Relaxed crystal structures

ZrTi15N16 (Im-3m), relaxed in r2SCAN:
{"group": "Im-3m", "cell": {"a": 8.52}, "sites": [["Zr", "2a", 0, 0, 0], ["Ti", "6b", 0, 0.5, 0.5], ["Ti", "24h", 0, 0.2536, 0.2536], ["N", "8c", 0.25, 0.25, 0.25], ["N", "12d", 0.25, 0, 0.5], ["N", "12e", 0.2564, 0, 0]]}

Ti15VN16 (Im-3m), relaxed in r2SCAN:
{"group": "Im-3m", "cell": {"a": 8.457}, "sites": [["Ti", "6b", 0, 0.5, 0.5], ["Ti", "24h", 0, 0.2501, 0.2501], ["V", "2a", 0, 0, 0], ["N", "8c", 0.25, 0.25, 0.25], ["N", "12d", 0.25, 0, 0.5], ["N", "12e", 0.2506, 0, 0]]}

AlTi15N16 (Im-3m), relaxed in r2SCAN:
{"group": "Im-3m", "cell": {"a": 8.446}, "sites": [["Al", "2a", 0, 0, 0], ["Ti", "6b", 0, 0.5, 0.5], ["Ti", "24h", 0, 0.252, 0.252], ["N", "8c", 0.25, 0.25, 0.25], ["N", "12d", 0.25, 0, 0.5], ["N", "12e", 0.242, 0, 0]]}

CrTi15N16 (Im-3m), relaxed in r2SCAN:
{"group": "Im-3m", "cell": {"a": 8.455}, "sites": [["Cr", "2a", 0, 0, 0], ["Ti", "6b", 0, 0.5, 0.5], ["Ti", "24h", 0, 0.2518, 0.2518], ["N", "8c", 0.25, 0.25, 0.25], ["N", "12d", 0.25, 0, 0.5], ["N", "12e", 0.2471, 0, 0]]}

CrTi15N16 (Im-3m), relaxed in PBEsol:
{"group": "Im-3m", "cell": {"a": 8.391}, "sites": [["Cr", "2a", 0, 0, 0], ["Ti", "6b", 0, 0.5, 0.5], ["Ti", "24h", 0, 0.2508, 0.2508], ["N", "8c", 0.25, 0.25, 0.25], ["N", "12d", 0.25, 0, 0.5], ["N", "12e", 0.2473, 0, 0]]}

ZnTi15N16 (Im-3m), relaxed in r2SCAN:
{"group": "Im-3m", "cell": {"a": 8.472}, "sites": [["Zn", "2a", 0, 0, 0], ["Ti", "6b", 0, 0.5, 0.5], ["Ti", "24h", 0, 0.2509, 0.2509], ["N", "8c", 0.25, 0.25, 0.25], ["N", "12d", 0.25, 0, 0.5], ["N", "12e", 0.2532, 0, 0]]}

Ti15SiN16 (Im-3m), relaxed in r2SCAN:
{"group": "Im-3m", "cell": {"a": 8.434}, "sites": [["Ti", "6b", 0, 0.5, 0.5], ["Ti", "24h", 0, 0.2531, 0.2531], ["Si", "2a", 0, 0, 0], ["N", "8c", 0.25, 0.25, 0.25], ["N", "12d", 0.25, 0, 0.5], ["N", "12e", 0.2315, 0, 0]]}

Ti15NbN16 (Im-3m), relaxed in r2SCAN:
{"group": "Im-3m", "cell": {"a": 8.49}, "sites": [["Ti", "6b", 0, 0.5, 0.5], ["Ti", "24h", 0, 0.2509, 0.2509], ["Nb", "2a", 0, 0, 0], ["N", "8c", 0.25, 0.25, 0.25], ["N", "12d", 0.25, 0, 0.5], ["N", "12e", 0.2553, 0, 0]]}

HfTi15N16 (Im-3m), relaxed in r2SCAN:
{"group": "Im-3m", "cell": {"a": 8.513}, "sites": [["Hf", "2a", 0, 0, 0], ["Ti", "6b", 0, 0.5, 0.5], ["Ti", "24h", 0, 0.2541, 0.2541], ["N", "8c", 0.25, 0.25, 0.25], ["N", "12d", 0.25, 0, 0.5], ["N", "12e", 0.254, 0, 0]]}
